Relaxed crystal structures

Ta6CN2 (P312), relaxed in PBEsol:
{"group": "P312", "cell": {"a": 5.292, "c": 4.907}, "sites": [["Ta", "6l", 0.0031, 0.3342, 0.2539], ["C", "1a", 0, 0, 0], ["N", "1c", "1/3", "2/3", 0], ["N", "1f", "2/3", "1/3", 0.5]]}

Ta6CN2 (P-31m), relaxed in PBEsol:
{"group": "P-31m", "cell": {"a": 5.291, "c": 4.919}, "sites": [["Ta", "6k", 0.3345, 0, 0.2485], ["N", "2d", "1/3", "2/3", 0.5], ["C", "1a", 0, 0, 0]]}
